Relaxed structures: Fm-3m TaC(100) on P4/mmm TiAlN2(001) [rock salt (100)]

4 cells of TaC(100) on 5 of TiAlN2(001), with [01-1] along [120]; the film is strained by +3.8% and +3.8% in the plane and −0.9% along its normal. The learned potential PET-MAD placed the film on the substrate, for up to three pairs of terminations. DFT then relaxed up to 6 Å on each side of the interface, with the rest of the substrate held and the rest of the film rigid, and the same atoms of each slab alone.

The strained slab of Fm-3m TaC(100) alone (24 C and 24 Ta atoms), relaxed in r2SCAN+rVV10:
48
Lattice="2.9234 5.8468 0 -5.8468 2.9234 0 0 0 25.6" pbc="T T F"
C -0.02 2.91 7.248
C -2.943 4.372 7.248
C 1.442 5.834 7.248
C -1.482 7.295 7.248
Ta -2.213 2.18 7.424
Ta -5.136 3.641 7.424
Ta -0.751 5.103 7.424
Ta -3.674 6.565 7.424
C -2.213 2.179 9.473
Ta -0.02 2.91 9.52
C -5.136 3.641 9.473
Ta -2.943 4.372 9.52
C -0.751 5.103 9.473
Ta 1.442 5.834 9.52
C -3.674 6.564 9.473
Ta -1.482 7.295 9.52
Ta -2.212 2.18 11.672
C -0.02 2.911 11.709
Ta -5.136 3.642 11.672
C -2.943 4.373 11.709
Ta -0.751 5.103 11.672
C 1.442 5.834 11.709
Ta -3.674 6.565 11.672
C -1.482 7.296 11.709
C -2.213 2.179 13.899
Ta -0.02 2.91 13.899
C -5.136 3.641 13.899
Ta -2.943 4.372 13.899
C -0.751 5.103 13.899
Ta 1.442 5.834 13.899
C -3.674 6.564 13.899
Ta -1.482 7.295 13.899
Ta -2.212 2.179 16.056
C -0.019 2.909 16.122
Ta -5.135 3.641 16.056
C -2.943 4.371 16.122
Ta -0.75 5.103 16.056
C 1.442 5.832 16.122
Ta -3.673 6.564 16.056
C -1.481 7.294 16.122
Ta -0.017 2.912 18.16
Ta -2.941 4.374 18.16
Ta 1.444 5.836 18.16
Ta -1.479 7.297 18.16
C -2.21 2.178 18.362
C -5.133 3.64 18.362
C -0.748 5.101 18.362
C -3.672 6.563 18.362

The interface (15 Al, 24 C, 30 N, 24 Ta and 15 Ti atoms), relaxed in r2SCAN+rVV10:
108
Lattice="2.9234 5.8468 0 -5.8468 2.9234 0 0 0 38.4" pbc="T T F"
N -2.929 2.923 7.11
N -0.005 2.923 7.11
N -2.929 5.846 7.11
N -0.005 5.846 7.11
N 2.918 5.846 7.11
Ti -1.467 1.46 7.16
Ti -4.39 4.384 7.16
Ti -1.467 4.384 7.16
Ti 1.457 4.384 7.16
Ti -1.467 7.307 7.16
Al 0 0 9.167
N -1.463 1.462 9.167
Al -2.923 2.924 9.167
Al 0 2.923 9.167
N -4.386 4.385 9.167
N -1.463 4.385 9.167
N 1.461 4.385 9.167
Al -2.923 5.847 9.167
Al 0 5.847 9.167
N -1.463 7.309 9.167
N 0 0 11.246
Ti -1.462 1.462 11.246
N -2.923 2.923 11.246
N 0 2.923 11.246
Ti -4.385 4.385 11.246
Ti -1.462 4.385 11.246
Ti 1.462 4.385 11.246
N -2.923 5.847 11.246
N 0 5.847 11.246
Ti -1.462 7.308 11.246
N -1.467 1.47 13.325
N -4.385 4.384 13.339
N -1.455 4.377 13.325
N 1.47 4.392 13.325
N -1.47 7.303 13.325
Al -0.005 0.013 13.366
Al -2.936 2.919 13.366
Al 0.013 2.928 13.366
Al -2.919 5.834 13.366
Al 0 5.847 13.398
N 0 5.847 15.35
N 0.002 0.036 15.354
N -2.96 2.926 15.354
N 0.037 2.921 15.354
N -2.926 5.81 15.354
Ti -1.433 1.528 15.543
Ti -1.491 4.319 15.543
Ti 1.527 4.356 15.543
Ti -1.528 7.338 15.543
Ti -4.385 4.385 15.59
Al 0 5.846 17.284
N -1.761 1.533 17.514
N -1.163 4.314 17.514
N 1.533 4.684 17.515
N -1.532 7.009 17.514
N -4.385 4.384 17.916
Al -0.439 0.406 18.21
Al -3.329 2.484 18.211
Al 0.406 3.362 18.21
Al -2.484 5.44 18.211
C -0.726 0.689 20.237
C -3.615 2.194 20.237
C 0.692 3.647 20.238
C -2.197 5.152 20.238
Ta -4.386 4.377 20.433
Ta -1.459 2.924 20.518
Ta -2.93 7.303 20.518
Ta 0 5.848 20.552
Ta -0.648 0.736 22.552
Ta -3.662 2.273 22.551
C -1.461 2.92 22.555
Ta 0.741 3.57 22.554
C -4.385 4.383 22.558
Ta -2.275 5.106 22.553
C 0 5.844 22.555
C -2.923 7.307 22.555
Ta -1.47 2.91 24.72
Ta -4.378 4.388 24.729
Ta 0 5.841 24.708
Ta -2.918 7.316 24.72
C -0.733 0.729 24.751
C -3.654 2.191 24.751
C 0.734 3.652 24.751
C -2.193 5.115 24.751
Ta -0.73 0.729 26.946
Ta -3.654 2.191 26.946
C -1.461 2.921 26.946
Ta 0.731 3.652 26.946
C -4.384 4.383 26.946
Ta -2.192 5.114 26.946
C 0.001 5.845 26.946
C -2.923 7.306 26.946
Ta -1.46 2.921 29.104
Ta -4.384 4.383 29.104
Ta 0.001 5.845 29.104
Ta -2.922 7.306 29.104
C -0.73 0.728 29.169
C -3.653 2.189 29.169
C 0.732 3.651 29.169
C -2.191 5.113 29.169
Ta -0.728 0.731 31.207
Ta -3.651 2.193 31.207
Ta 0.734 3.654 31.207
Ta -2.189 5.116 31.207
C -1.459 2.92 31.409
C -4.382 4.382 31.409
C 0.003 5.843 31.409
C -2.92 7.305 31.409
